Relaxed surfaces of Sr4Ca4Ti3Ge5O24 (P1)

Miller indices refer to the conventional cell with roughly a = 7.6 Å, b = 7.6 Å, c = 7.6 Å, alpha = 89.9°, beta = 90.0°, gamma = 90.0°. A slab's termination, or an adsorbate's site, needn't be the most stable one. Unless it was free, the lattice is the bulk crystal's, which may come from another functional.

A (001) slab (8 Ca, 10 Ge, 48 O, 8 Sr and 6 Ti atoms), relaxed in r2SCAN with the first 40 atoms held:
80
Lattice="7.5996 0 0 0.0027 7.6045 0 0 0 28.9253" pbc="T T F"
O 2.144 2.786 11.528
O 5.45 2.818 11.497
O 3.852 5.005 11.547
O 7.596 1.129 11.564
Ge 1.931 0.919 11.66
Ge 5.696 0.911 11.663
Ti 1.931 4.763 11.659
Ge 5.706 4.754 11.657
O 3.822 0.631 11.792
O 7.574 4.55 11.751
O 5.962 6.643 11.843
O 1.691 6.669 11.811
O 1.83 1.005 13.535
Sr 3.826 2.791 13.53
O 5.579 4.643 13.529
Ca 3.845 6.587 13.504
O 5.809 1.022 13.56
Sr 0.013 2.836 13.595
O 2.06 4.649 13.59
Ca 0.002 6.697 13.585
O 0.053 4.947 15.331
O 3.851 1.126 15.426
O 2.178 6.597 15.359
O 5.471 6.661 15.351
O 7.575 0.712 15.532
Ti 1.947 0.903 15.465
Ge 5.708 0.912 15.472
Ge 1.93 4.734 15.471
Ti 5.693 4.74 15.475
O 5.878 2.784 15.584
O 1.756 2.851 15.573
O 3.794 4.519 15.637
Ca 3.829 2.759 17.337
Ca 3.825 6.612 17.329
O 2.051 0.78 17.423
O 5.556 0.757 17.397
Sr 0.014 2.841 17.417
O 1.838 4.847 17.356
O 5.806 4.851 17.416
Sr 0.012 6.651 17.439
O 0.042 4.73 7.726
O 1.93 6.602 7.72
O 5.677 6.673 7.746
O 3.847 0.94 7.761
Ti 1.956 0.897 7.91
O 7.56 0.931 7.913
O 1.929 2.871 7.91
Ge 1.907 4.743 7.932
O 3.772 4.731 7.92
Ti 5.741 4.783 7.912
Ge 5.706 0.93 7.975
O 5.673 2.788 7.962
Ca 3.825 2.833 9.576
Ca 3.819 6.615 9.581
Sr 0.015 2.856 9.695
O 1.835 4.862 9.742
Sr 0.01 6.683 9.732
O 5.535 0.745 9.796
O 2.043 0.795 9.758
O 5.78 4.863 9.756
O 5.476 2.8 19.148
O 0.006 1.077 19.211
O 2.141 2.768 19.182
O 3.86 4.957 19.157
Ge 1.95 0.905 19.332
Ge 5.694 0.906 19.312
Ti 1.94 4.723 19.349
Ge 5.713 4.72 19.323
O 3.828 0.647 19.405
O 7.584 4.546 19.389
O 5.922 6.626 19.414
O 1.738 6.651 19.412
Ca 3.89 6.498 20.914
Ca 0.017 6.793 20.943
Sr 3.83 2.744 21.104
Sr 0.001 2.802 21.129
O 1.818 0.965 21.203
O 5.804 0.956 21.193
O 2.068 4.661 21.223
O 5.592 4.67 21.187
